Relaxed surfaces of Ca11Bi10 (I4/mmm)

Miller indices refer to the conventional cell with roughly a = 12.3 Å, c = 17.8 Å. A slab's termination, or an adsorbate's site, needn't be the most stable one. Unless it was free, the lattice is the bulk crystal's, which may come from another functional.

A (101) slab with Bi10Ca9 beyond the crystal's formula (80 Bi and 86 Ca atoms), relaxed in r2SCAN+rVV10:
166
Lattice="12.2238 0 0 0 21.4789 0 0 0 36.3026" pbc="T T F"
Ca 0 8.393 7.844
Bi 3.695 7.382 7.989
Bi 8.529 7.382 7.989
Ca 6.112 9.638 8.736
Bi 2.695 10.2 8.684
Bi 9.529 10.2 8.684
Ca 2.087 4.909 9.183
Ca 10.137 4.909 9.183
Ca 4.11 15.496 9.198
Ca 8.114 15.496 9.198
Bi 4.594 2.599 9.413
Bi 7.629 2.599 9.413
Bi 6.112 13.187 9.383
Bi 1.512 13.407 9.381
Bi 10.712 13.407 9.381
Bi 0 2.64 9.519
Ca 6.112 5.806 9.766
Bi 6.112 17.905 10.347
Ca 6.112 21.197 10.438
Bi 0 7.091 10.643
Ca 0 10.496 10.562
Ca 3.055 7.962 11.278
Ca 9.169 7.962 11.278
Ca 4.042 11.874 11.345
Ca 8.181 11.874 11.345
Ca 1.89 1.225 11.506
Ca 10.334 1.225 11.506
Ca 3.007 18.51 11.692
Ca 9.217 18.51 11.692
Bi 3.663 4.431 11.933
Bi 8.561 4.431 11.933
Bi 2.512 15.162 11.894
Bi 9.712 15.162 11.894
Bi 6.112 8.897 11.957
Bi 0 19.747 12.017
Ca 0 4.504 12.45
Ca 6.112 15.162 12.42
Ca 6.112 2.496 12.575
Ca 0 13.306 12.551
Bi 4.21 21.355 13.078
Bi 8.014 21.355 13.078
Bi 1.861 10.713 13.218
Bi 10.363 10.713 13.218
Ca 0 16.94 13.648
Ca 6.112 18.79 13.648
Ca 6.112 6.171 13.72
Ca 0 8.092 13.683
Bi 2.473 6.115 14.432
Bi 9.751 6.115 14.432
Bi 6.112 12.572 14.416
Bi 3.699 16.775 14.438
Bi 8.525 16.775 14.438
Bi 0 1.941 14.483
Ca 4.216 9.628 14.714
Ca 8.008 9.628 14.714
Ca 1.873 20.506 14.794
Ca 10.351 20.506 14.794
Ca 3.036 13.418 15.036
Ca 9.188 13.418 15.036
Ca 3.082 2.778 15.056
Ca 9.142 2.778 15.056
Bi 6.112 3.575 15.638
Bi 0 14.353 15.619
Ca 6.112 0.326 15.737
Ca 0 11.111 15.82
Ca 0 4.874 16.486
Ca 6.112 15.51 16.462
Bi 6.112 8.314 16.635
Bi 0 19.054 16.627
Bi 1.743 8.065 16.903
Bi 10.481 8.065 16.903
Bi 4.369 18.804 16.851
Bi 7.855 18.804 16.851
Ca 4.225 5.741 17.132
Ca 7.999 5.741 17.132
Ca 1.89 16.477 17.101
Ca 10.334 16.477 17.101
Ca 0 1.061 17.599
Ca 6.112 11.735 17.557
Bi 3.579 0.459 17.787
Bi 8.644 0.459 17.787
Bi 2.52 11.194 17.847
Bi 9.704 11.194 17.847
Bi 2.532 3.324 18.516
Bi 9.691 3.324 18.516
Bi 3.592 14.068 18.456
Bi 8.631 14.068 18.456
Ca 6.112 2.722 18.704
Ca 0 13.527 18.746
Ca 4.222 8.785 19.202
Ca 8.002 8.785 19.202
Ca 1.887 19.521 19.171
Ca 10.337 19.521 19.171
Bi 4.369 17.196 19.399
Bi 7.855 17.196 19.399
Bi 1.743 6.457 19.452
Bi 10.481 6.457 19.452
Bi 6.112 6.208 19.676
Bi 0 16.948 19.667
Ca 0 9.751 19.84
Ca 6.112 20.387 19.817
Ca 6.112 14.151 20.482
Ca 0 3.457 20.565
Bi 0 0.208 20.665
Bi 6.112 10.908 20.684
Ca 3.03 1.004 21.246
Ca 9.194 1.004 21.246
Ca 3.076 11.844 21.267
Ca 9.148 11.844 21.267
Ca 4.239 4.756 21.509
Ca 7.985 4.756 21.509
Ca 1.896 15.633 21.588
Ca 10.328 15.633 21.588
Bi 6.112 1.842 21.82
Bi 2.413 8.487 21.865
Bi 9.811 8.487 21.865
Bi 0 12.689 21.886
Bi 3.639 19.146 21.871
Bi 8.584 19.146 21.871
Ca 6.112 17.17 22.62
Ca 0 19.091 22.582
Ca 0 6.471 22.655
Ca 6.112 8.322 22.654
Bi 4.251 14.548 23.084
Bi 7.973 14.548 23.084
Bi 1.902 3.907 23.224
Bi 10.322 3.907 23.224
Ca 0 1.287 23.728
Ca 6.112 11.955 23.751
Ca 0 10.1 23.883
Ca 6.112 20.758 23.853
Bi 6.112 5.514 24.285
Bi 0 16.365 24.346
Bi 3.6 10.099 24.408
Bi 8.624 10.099 24.408
Bi 2.449 20.83 24.37
Bi 9.774 20.83 24.37
Ca 3.105 6.752 24.611
Ca 9.119 6.752 24.611
Ca 4.222 2.558 24.796
Ca 8.002 2.558 24.796
Ca 2.07 13.387 24.957
Ca 10.154 13.387 24.957
Ca 3.057 17.299 25.025
Ca 9.167 17.299 25.025
Ca 6.112 14.766 25.741
Bi 6.112 18.17 25.66
Ca 0 4.064 25.864
Bi 0 7.356 25.955
Ca 0 19.456 26.536
Bi 6.112 1.142 26.784
Bi 1.518 1.184 26.89
Bi 10.706 1.184 26.89
Bi 4.6 11.855 26.921
Bi 7.624 11.855 26.921
Bi 0 12.075 26.919
Ca 2.002 9.766 27.104
Ca 10.222 9.766 27.104
Ca 4.025 20.353 27.12
Ca 8.199 20.353 27.12
Bi 3.417 15.062 27.618
Bi 8.807 15.062 27.618
Ca 0 15.624 27.567
Bi 2.417 17.88 28.314
Bi 9.807 17.88 28.314
Ca 6.112 16.869 28.459

A (101) slab with Bi2Ca2 beyond the crystal's formula (42 Bi and 46 Ca atoms), relaxed in r2SCAN+rVV10:
88
Lattice="12.2238 0 0 0 21.4789 0 0 0 26.2514" pbc="T T F"
Ca 0.052 8.385 7.78
Bi 3.669 7.341 7.869
Bi 8.557 7.356 7.887
Bi 2.274 18.492 8.319
Ca 6.104 9.571 8.562
Bi 2.724 10.159 8.614
Bi 9.558 10.157 8.569
Ca 4.023 15.969 8.963
Ca 0.422 20.75 9.046
Ca 2.064 4.903 9.141
Ca 10.166 4.9 9.144
Ca 8.08 15.654 9.155
Bi 6.004 13.401 9.322
Bi 10.786 13.657 9.318
Bi 0.006 2.464 9.445
Bi 4.589 2.717 9.444
Bi 1.668 13.531 9.377
Bi 7.685 2.657 9.462
Ca 6.122 5.854 9.704
Ca 0.245 16.696 9.966
Bi 6.273 17.983 10.426
Ca 6.053 21.205 10.438
Ca 0.032 10.576 10.479
Bi -0.001 7.041 10.574
Ca 3.028 7.946 11.137
Ca 8.175 11.896 11.066
Ca 9.202 7.997 11.155
Ca 4.135 11.79 11.257
Ca 3.072 18.682 11.439
Ca 10.37 1.27 11.73
Ca 2.009 1.527 11.703
Bi 6.101 8.815 11.819
Bi 2.535 15.217 11.835
Bi 9.913 15.37 11.751
Ca 9.132 18.628 11.783
Bi 8.577 4.377 11.893
Bi 3.728 4.463 11.876
Bi 12.134 19.68 12.049
Ca 5.993 15.237 12.279
Ca 12.141 4.588 12.545
Ca 0.058 13.355 12.562
Ca 6.124 2.479 12.652
Bi 10.305 10.849 13.113
Bi 4.185 21.394 13.056
Bi 8.031 21.369 13.139
Bi 1.927 10.824 13.196
Ca 12.212 8.261 13.599
Ca 6.194 6.151 13.707
Ca 6.054 18.863 13.69
Ca 0.119 16.981 13.972
Bi 6.202 12.538 14.202
Bi 0.011 1.924 14.433
Bi 2.384 6.276 14.375
Bi 9.759 6.363 14.359
Bi 3.577 17.001 14.416
Ca 4.103 9.212 14.548
Ca 7.966 9.469 14.521
Ca 9.204 13.59 14.468
Bi 8.423 16.849 14.501
Ca 3.039 13.537 14.812
Ca 1.976 20.429 14.995
Ca 9.134 2.743 15.096
Ca 3.083 2.793 15.115
Ca 10.16 20.322 15.186
Bi 6.113 3.698 15.678
Ca 6.08 0.164 15.773
Ca 0.059 11.013 15.813
Bi 12.063 14.236 15.826
Ca 5.867 15.522 16.286
Ca 12.214 4.885 16.547
Bi 1.523 8.023 16.808
Bi 10.651 8.082 16.789
Bi 6.106 8.275 16.806
Bi 7.549 18.562 16.933
Bi 4.444 18.688 16.874
Bi 0.108 18.818 16.929
Ca 4.048 5.837 17.11
Ca 8.169 5.84 17.107
Ca 10.255 16.564 17.097
Ca 5.69 11.469 17.205
Ca 2.089 16.25 17.289
Bi 3.388 0.581 17.638
Bi 8.778 0.582 17.682
Ca 0.008 1.169 17.689
Bi 3.838 13.726 17.932
Bi 2.443 3.399 18.382
Bi 9.779 3.383 18.364
Ca 6.06 2.355 18.472

A (101) slab with Bi2Ca2 beyond the crystal's formula (42 Bi and 46 Ca atoms), relaxed in r2SCAN+rVV10:
88
Lattice="12.2238 0 0 -6.1119 10.7394 0 0 0 36.3026" pbc="T T F"
Ca 0.208 8.456 7.783
Bi -3.794 7.371 7.939
Bi 3.575 7.578 7.924
Bi -2.644 10.125 8.468
Ca 6.138 9.794 8.634
Bi 2.726 10.324 8.795
Ca 2.144 4.876 9.096
Ca -2.05 4.964 9.165
Bi -0.039 2.584 9.376
Bi 4.977 2.985 9.518
Ca 6.023 6.091 9.833
Ca -0.122 10.544 10.521
Bi -0.036 7.097 10.573
Ca 2.408 1.395 10.899
Ca -3.107 8.012 11.194
Ca 2.959 8.021 11.275
Ca 10.489 1.023 11.51
Bi 6.017 8.85 11.804
Bi 8.559 4.522 11.891
Bi 3.663 4.583 11.88
Ca -0.033 4.47 12.344
Ca 6.089 2.635 12.6
Bi 7.961 0.067 13.087
Bi 4.096 0.069 13.202
Ca -0.128 8.191 13.586
Ca 6.145 6.255 13.735
Bi -2.565 6.139 14.261
Ca -4.682 9.928 14.323
Bi -0.097 2.002 14.438
Bi 2.396 6.273 14.441
Ca 3.031 2.833 14.87
Ca 9.075 2.764 14.957
Ca 3.778 9.451 14.971
Bi 6.077 3.651 15.671
Ca 6.08 0.435 15.757
Ca -0.074 4.771 16.344
Bi 6.141 8.383 16.583
Bi -1.83 8.414 16.711
Bi 1.345 7.85 16.896
Ca 4.217 5.731 17.117
Ca 8.054 5.798 17.091
Ca -0.16 1.011 17.535
Bi 8.641 0.455 17.816
Bi 3.767 0.46 18.045
Bi 2.345 3.323 18.258
Bi 9.695 3.327 18.487
Ca 6.272 2.771 18.768
Ca 4.17 8.724 19.211
Ca -4.217 8.791 19.185
Bi -1.345 6.672 19.407
Bi 1.83 6.108 19.592
Bi 6.082 6.14 19.719
Ca 0.074 9.751 19.958
Ca 0.032 3.348 20.546
Bi 0.035 0.132 20.631
Ca 9.26 1.019 21.345
Ca 8.445 5.071 21.332
Ca 3.081 0.95 21.432
Bi 6.209 1.781 21.864
Bi -2.396 8.249 21.861
Ca 4.682 4.594 21.979
Bi 2.565 8.383 22.041
Ca 6.078 8.267 22.567
Ca 0.128 6.331 22.717
Bi 2.016 3.714 23.1
Bi -1.849 3.716 23.215
Ca 0.023 1.148 23.702
Ca 0.033 10.052 23.958
Bi -3.663 9.94 24.423
Bi 3.665 10 24.412
Bi 6.207 5.672 24.499
Ca 7.847 2.76 24.793
Ca -2.959 6.502 25.028
Ca 3.107 6.511 25.108
Ca 3.704 2.388 25.404
Bi 0.036 7.425 25.729
Ca 0.122 3.978 25.782
Ca 6.2 8.431 26.47
Bi 1.135 0.798 26.785
Bi 6.151 1.198 26.927
Ca 2.05 9.558 27.138
Ca -2.144 9.646 27.206
Bi 9.498 4.198 27.508
Ca 6.086 4.729 27.668
Bi 2.644 4.397 27.834
Bi -3.575 6.944 28.378
Bi 3.794 7.151 28.364
Ca -0.208 6.066 28.519

A (101) slab (80 Bi and 88 Ca atoms), relaxed in r2SCAN+rVV10:
168
Lattice="12.2238 0 0 0 21.4789 0 0 0 36.3026" pbc="T T F"
Ca 0 8.342 7.804
Bi 3.697 7.317 7.919
Bi 8.527 7.317 7.919
Ca 6.112 9.522 8.63
Bi 2.702 10.123 8.616
Bi 9.522 10.123 8.616
Ca 2.083 4.877 9.161
Ca 10.141 4.877 9.161
Ca 4.135 15.54 9.211
Ca 8.089 15.54 9.211
Bi 1.503 13.498 9.266
Bi 10.721 13.498 9.266
Bi 4.598 2.556 9.378
Bi 7.626 2.556 9.378
Bi 6.112 13.227 9.385
Bi 0 2.595 9.495
Ca 6.112 5.755 9.726
Ca 0 16.427 10.232
Bi 6.112 17.91 10.383
Ca 6.112 21.193 10.44
Ca 0 10.499 10.486
Bi 0 7.067 10.614
Ca 3.052 7.935 11.199
Ca 9.172 7.935 11.199
Ca 4.068 11.769 11.254
Ca 8.156 11.769 11.254
Ca 1.951 1.262 11.466
Ca 10.273 1.262 11.466
Bi 0 19.458 11.706
Ca 3.108 18.535 11.761
Ca 9.116 18.535 11.761
Bi 3.649 4.398 11.921
Bi 8.575 4.398 11.921
Bi 6.112 8.865 11.891
Bi 2.507 15.193 11.921
Bi 9.717 15.193 11.921
Ca 0 4.488 12.429
Ca 6.112 15.162 12.454
Ca 6.112 2.488 12.561
Ca 0 13.287 12.571
Bi 4.209 21.343 13.087
Bi 8.015 21.343 13.087
Bi 1.882 10.745 13.171
Bi 10.341 10.745 13.171
Ca 0 8.111 13.619
Ca 6.112 6.159 13.691
Ca 6.112 18.781 13.766
Ca 0 17.002 13.887
Bi 0 1.852 14.43
Bi 2.473 6.113 14.391
Bi 9.75 6.113 14.391
Bi 6.112 12.578 14.402
Bi 3.675 16.77 14.465
Bi 8.548 16.77 14.465
Ca 4.222 9.608 14.649
Ca 8.002 9.608 14.649
Ca 1.957 20.509 14.908
Ca 10.266 20.509 14.908
Ca 3.078 2.793 15.031
Ca 9.146 2.793 15.031
Ca 3.041 13.389 15.067
Ca 9.183 13.389 15.067
Bi 6.112 3.57 15.634
Bi 0 14.342 15.648
Ca 6.112 0.327 15.761
Ca 0 11.108 15.784
Ca 0 4.909 16.47
Ca 6.112 15.514 16.488
Bi 6.112 8.313 16.593
Bi 0 19.024 16.606
Bi 1.726 8.075 16.853
Bi 10.498 8.075 16.853
Bi 4.359 18.795 16.932
Bi 7.865 18.795 16.932
Ca 4.228 5.751 17.114
Ca 7.996 5.751 17.114
Ca 1.903 16.463 17.16
Ca 10.32 16.463 17.16
Ca 6.112 11.742 17.533
Ca 0 1.071 17.602
Bi 3.591 0.446 17.816
Bi 8.633 0.446 17.816
Bi 2.504 11.204 17.833
Bi 9.72 11.204 17.833
Bi 2.521 3.337 18.486
Bi 9.703 3.337 18.486
Bi 3.608 14.058 18.469
Bi 8.616 14.058 18.469
Ca 6.112 2.712 18.7
Ca 0 13.519 18.769
Ca 4.208 8.798 19.143
Ca 8.015 8.798 19.143
Ca 1.884 19.51 19.189
Ca 10.34 19.51 19.189
Bi 1.753 6.467 19.371
Bi 10.471 6.467 19.371
Bi 4.386 17.187 19.45
Bi 7.837 17.187 19.45
Bi 6.112 6.238 19.697
Bi 0 16.948 19.709
Ca 0 9.747 19.814
Ca 6.112 20.353 19.832
Ca 0 3.456 20.542
Ca 6.112 14.154 20.518
Bi 0 0.213 20.668
Bi 6.112 10.92 20.654
Ca 3.071 11.873 21.236
Ca 9.153 11.873 21.236
Ca 3.034 0.99 21.271
Ca 9.189 0.99 21.271
Ca 4.154 4.753 21.394
Ca 8.069 4.753 21.394
Ca 1.89 15.654 21.654
Ca 10.334 15.654 21.654
Bi 2.437 8.492 21.838
Bi 9.787 8.492 21.838
Bi 6.112 1.931 21.872
Bi 0 12.683 21.901
Bi 3.639 19.149 21.911
Bi 8.585 19.149 21.911
Ca 6.112 8.259 22.416
Ca 0 6.481 22.536
Ca 0 19.103 22.611
Ca 6.112 17.151 22.683
Bi 4.229 14.517 23.131
Bi 7.994 14.517 23.131
Bi 1.903 3.918 23.216
Bi 10.321 3.918 23.216
Ca 0 1.295 23.741
Ca 6.112 11.975 23.731
Ca 0 10.099 23.848
Ca 6.112 20.774 23.874
Bi 3.605 10.068 24.381
Bi 8.619 10.068 24.381
Bi 0 16.397 24.412
Bi 2.463 20.863 24.381
Bi 9.761 20.863 24.381
Ca 3.004 6.726 24.542
Ca 9.22 6.726 24.542
Bi 6.112 5.804 24.596
Ca 4.161 2.521 24.837
Ca 8.063 2.521 24.837
Ca 2.044 13.492 25.049
Ca 10.18 13.492 25.049
Ca 3.06 17.327 25.103
Ca 9.164 17.327 25.103
Bi 6.112 18.194 25.688
Ca 6.112 14.762 25.816
Ca 0 4.069 25.862
Bi 0 7.352 25.92
Ca 6.112 8.834 26.07
Ca 0 19.507 26.577
Bi 6.112 1.187 26.808
Bi 1.514 1.227 26.925
Bi 10.71 1.227 26.925
Bi 0 12.035 26.918
Bi 4.609 11.764 27.036
Bi 7.615 11.764 27.036
Ca 1.977 9.721 27.091
Ca 10.247 9.721 27.091
Ca 4.029 20.385 27.141
Ca 8.195 20.385 27.141
Bi 3.41 15.139 27.686
Bi 8.814 15.139 27.686
Ca 0 15.739 27.672
Bi 2.415 17.945 28.384
Bi 9.809 17.945 28.384
Ca 6.112 16.919 28.498

A (101) slab (40 Bi and 44 Ca atoms), relaxed in r2SCAN+rVV10:
84
Lattice="12.2238 0 0 -6.1119 10.7394 0 0 0 35.7555" pbc="T T F"
Bi 8.188 0.452 7.755
Bi 9.519 3.202 8.337
Ca 6.464 3.04 8.513
Ca 3.98 8.81 8.761
Bi -1.395 6.563 8.925
Ca -4.167 8.54 8.928
Bi 1.612 6.342 9.105
Bi 5.939 6.278 9.16
Ca 0.191 9.524 9.712
Ca -0.053 3.436 10.038
Bi 0.122 0.159 10.137
Ca 8.425 5.138 10.845
Ca 9.188 1.07 10.904
Ca 2.94 0.81 11.478
Bi 5.93 1.827 11.498
Ca 4.324 4.927 11.484
Bi 2.533 8.169 11.64
Bi -2.429 8.259 11.592
Ca 6.035 8.315 12.141
Ca 0.023 6.26 12.247
Bi 1.855 3.664 12.829
Bi -1.952 3.737 12.89
Ca -0.107 1.13 13.358
Ca 0.045 9.974 13.501
Ca 7.586 2.914 14.054
Bi 3.607 9.877 14.114
Bi 6.055 5.762 14.187
Bi -3.689 9.844 14.182
Ca 3.827 2.523 14.824
Ca -3.044 6.481 14.769
Ca 2.994 6.522 14.809
Bi -0.02 7.374 15.359
Ca -0.031 4.126 15.493
Ca 6.084 8.62 16.191
Bi 6.195 1.377 16.295
Bi 10.383 1.244 16.471
Bi 1.562 0.983 16.737
Ca -1.897 9.524 16.848
Ca 1.905 9.531 16.872
Ca 6.115 4.813 17.294
Bi 2.506 4.241 17.555
Bi 9.743 4.246 17.601
Bi -3.631 7.102 18.155
Bi 3.606 7.107 18.2
Ca -0.003 6.536 18.462
Ca 4.207 1.818 18.883
Ca 8.009 1.824 18.908
Bi 4.549 10.366 19.019
Bi -4.272 10.104 19.285
Bi -0.084 9.971 19.46
Ca 0.028 2.729 19.564
Ca 6.143 7.222 20.262
Bi 6.132 3.974 20.397
Ca 3.118 4.826 20.947
Ca 2.285 8.825 20.932
Ca 9.156 4.867 20.987
Bi 2.504 1.471 21.642
Bi 9.801 1.505 21.573
Bi 0.057 5.587 21.568
Ca -1.475 8.435 21.702
Ca 6.067 1.375 22.255
Ca 6.218 10.218 22.398
Bi -4.16 7.611 22.866
Bi 4.257 7.684 22.926
Ca 6.089 5.088 23.508
Ca 0.077 3.034 23.615
Bi 3.579 3.179 24.116
Bi 8.541 3.089 24.163
Ca 1.788 6.421 24.271
Bi 0.182 9.521 24.258
Ca 3.172 10.538 24.277
Ca -2.313 6.21 24.911
Ca -3.076 10.278 24.851
Bi -0.122 0.45 25.618
Ca 6.165 7.912 25.718
Ca 5.921 1.824 26.043
Bi 0.173 5.07 26.595
Bi 4.499 5.007 26.651
Ca 10.278 2.808 26.828
Bi 7.507 4.785 26.831
Ca 2.132 2.538 26.994
Ca -0.352 8.309 27.242
Bi -3.407 8.146 27.418
Bi 4.036 0.157 28.001

A (101) slab with Bi6Ca9 beyond the crystal's formula (36 Bi and 42 Ca atoms), relaxed in r2SCAN+rVV10:
78
Lattice="12.2238 0 0 -6.1119 10.7394 0 0 0 33.048" pbc="T T F"
Bi -1.515 6.37 7.537
Bi 1.515 6.37 7.537
Ca -4.091 8.549 7.56
Ca 4.091 8.549 7.56
Bi 6.112 6.313 7.766
Ca 0 9.236 8.554
Bi 0 0.237 8.663
Ca 0 3.533 8.659
Ca 4.204 5.024 9.813
Ca 8.019 5.024 9.813
Ca 3.005 0.814 10.043
Ca 9.219 0.814 10.043
Bi 6.112 1.676 9.973
Bi -2.546 8.168 10.309
Bi 2.546 8.168 10.309
Ca 0 6.267 10.833
Ca 6.112 8.334 10.822
Bi -1.914 3.692 11.323
Bi 1.914 3.692 11.323
Ca 0 1.169 12.042
Ca 0 10.031 12.21
Bi 6.112 5.609 12.745
Bi -3.663 9.859 12.766
Bi 3.663 9.859 12.766
Ca 4.068 2.74 13.244
Ca 8.156 2.74 13.244
Ca -3.05 6.534 13.428
Ca 3.05 6.534 13.428
Ca 0 4.154 14.032
Bi 0 7.39 13.987
Ca 6.112 8.742 14.94
Bi 6.112 1.342 14.974
Bi 1.514 1.26 15.139
Bi 10.71 1.26 15.139
Ca -1.976 9.535 15.512
Ca 1.976 9.535 15.512
Ca 6.112 4.848 15.964
Bi 2.493 4.247 16.162
Bi 9.731 4.247 16.162
Bi -3.619 7.101 16.886
Bi 3.619 7.101 16.886
Ca 0 6.5 17.084
Ca 4.136 1.814 17.536
Ca 8.088 1.814 17.536
Bi -4.598 10.088 17.909
Bi 4.598 10.088 17.909
Ca 0 2.606 18.107
Bi 0 10.006 18.074
Ca 6.112 7.194 19.016
Bi 6.112 3.958 19.061
Ca 3.062 4.814 19.62
Ca 9.162 4.814 19.62
Ca -2.044 8.608 19.804
Ca 2.044 8.608 19.804
Bi 2.449 1.49 20.282
Bi 9.775 1.49 20.282
Bi 0 5.74 20.303
Ca 6.112 1.318 20.838
Ca 6.112 10.179 21.006
Bi -4.197 7.656 21.725
Bi 4.197 7.656 21.725
Ca 0 3.015 22.226
Ca 6.112 5.081 22.215
Bi 3.566 3.18 22.739
Bi 8.658 3.18 22.739
Ca -3.107 10.534 23.005
Ca 3.107 10.534 23.005
Bi 0 9.672 23.075
Ca -1.908 6.324 23.235
Ca 1.908 6.324 23.235
Bi 0 0.372 24.385
Ca 6.112 7.816 24.389
Ca 6.112 2.113 24.494
Bi 0 5.035 25.282
Ca 2.021 2.8 25.488
Ca 10.203 2.8 25.488
Bi 4.597 4.979 25.511
Bi 7.626 4.979 25.511

A (101) slab (40 Bi and 44 Ca atoms), relaxed in r2SCAN+rVV10 with the first 47 atoms held:
84
Lattice="12.2238 0 0 -6.1119 10.7394 0 0 0 34.6753" pbc="T T F"
Bi 6.112 8.878 11.838
Bi 3.611 4.569 11.896
Bi 8.613 4.569 11.896
Ca 0 4.509 12.514
Ca 6.112 2.602 12.568
Bi 4.245 0 13.126
Bi 7.978 0 13.126
Ca 6.112 6.23 13.737
Ca 0 8.137 13.683
Bi 0 1.861 14.414
Bi -2.501 6.171 14.355
Bi 2.501 6.171 14.355
Ca -4.134 9.614 14.752
Ca 4.134 9.614 14.752
Ca 3.069 2.763 15.038
Ca 9.155 2.763 15.038
Bi 6.112 3.631 15.638
Ca 6.112 0.395 15.757
Ca 0 4.871 16.497
Bi 6.112 8.323 16.616
Bi -1.591 8.166 16.843
Bi 1.591 8.166 16.843
Ca 4.173 5.763 17.114
Ca 8.051 5.763 17.114
Ca 0 1.016 17.561
Bi 3.611 0.459 17.835
Bi 8.613 0.459 17.835
Bi 2.501 3.324 18.468
Bi 9.723 3.324 18.468
Ca 6.112 2.767 18.741
Ca -4.173 8.76 19.188
Ca 4.173 8.76 19.188
Bi -1.591 6.356 19.459
Bi 1.591 6.356 19.459
Bi 6.112 6.199 19.686
Ca 0 9.651 19.805
Ca 0 3.388 20.545
Bi 0 0.152 20.664
Ca 3.043 1.02 21.265
Ca 9.181 1.02 21.265
Ca 4.134 4.908 21.551
Ca 8.09 4.908 21.551
Bi 6.112 1.922 21.889
Bi -2.501 8.352 21.948
Bi 2.501 8.352 21.948
Ca 0 6.385 22.62
Ca 6.112 8.292 22.566
Ca 0 8.407 7.81
Bi -3.661 7.436 7.934
Bi 3.661 7.436 7.934
Bi -2.694 10.228 8.648
Bi 2.694 10.228 8.648
Ca 6.112 9.758 8.673
Ca -2.052 4.939 9.129
Ca 2.052 4.939 9.129
Bi 0 2.563 9.385
Bi 4.612 2.767 9.385
Bi 7.612 2.767 9.385
Ca 6.112 5.973 9.757
Ca 0 10.561 10.494
Bi 0 7.084 10.617
Ca -3.039 8.004 11.246
Ca 3.039 8.004 11.246
Ca 2.036 1.186 11.307
Ca 10.188 1.186 11.307
Bi -1.906 3.847 23.332
Bi 1.906 3.847 23.332
Ca 0 1.271 23.813
Ca 0 9.941 23.862
Bi -3.577 10.093 24.395
Bi 3.577 10.093 24.395
Bi 6.112 5.841 24.707
Ca -2.988 6.702 24.692
Ca 2.988 6.702 24.692
Ca 4.2 2.506 24.843
Ca 8.024 2.506 24.843
Ca 0 4.005 26.002
Bi 0 7.303 26.045
Ca 6.112 9.053 26.175
Bi 6.112 1.232 26.898
Bi 1.512 1.18 27.145
Bi 10.712 1.18 27.145
Ca -2.017 9.737 27.135
Ca 2.017 9.737 27.135
